Relaxed structures from a DFT study of MoF3 (R-3c)

They can include metastable forms and reference structures, such as a clean host or a free molecule. Learned potentials proposed many of the starting structures, and made any amorphous part.

A crystal (MoF3), relaxed in rev-vdW-DF2:
{"group": "R-3c", "cell": {"a": 5.419, "c": 14.586}, "sites": [["F", "18e", 0, 0.4254, 0.25], ["Mo", "6b", 0, 0, 0]]}

A crystal (MoF3), relaxed in rev-vdW-DF2:
{"group": "R-3c", "cell": {"a": 5.19, "c": 14.551}, "sites": [["F", "18e", 0, 0.3636, 0.25], ["Mo", "6b", 0, 0, 0]]}
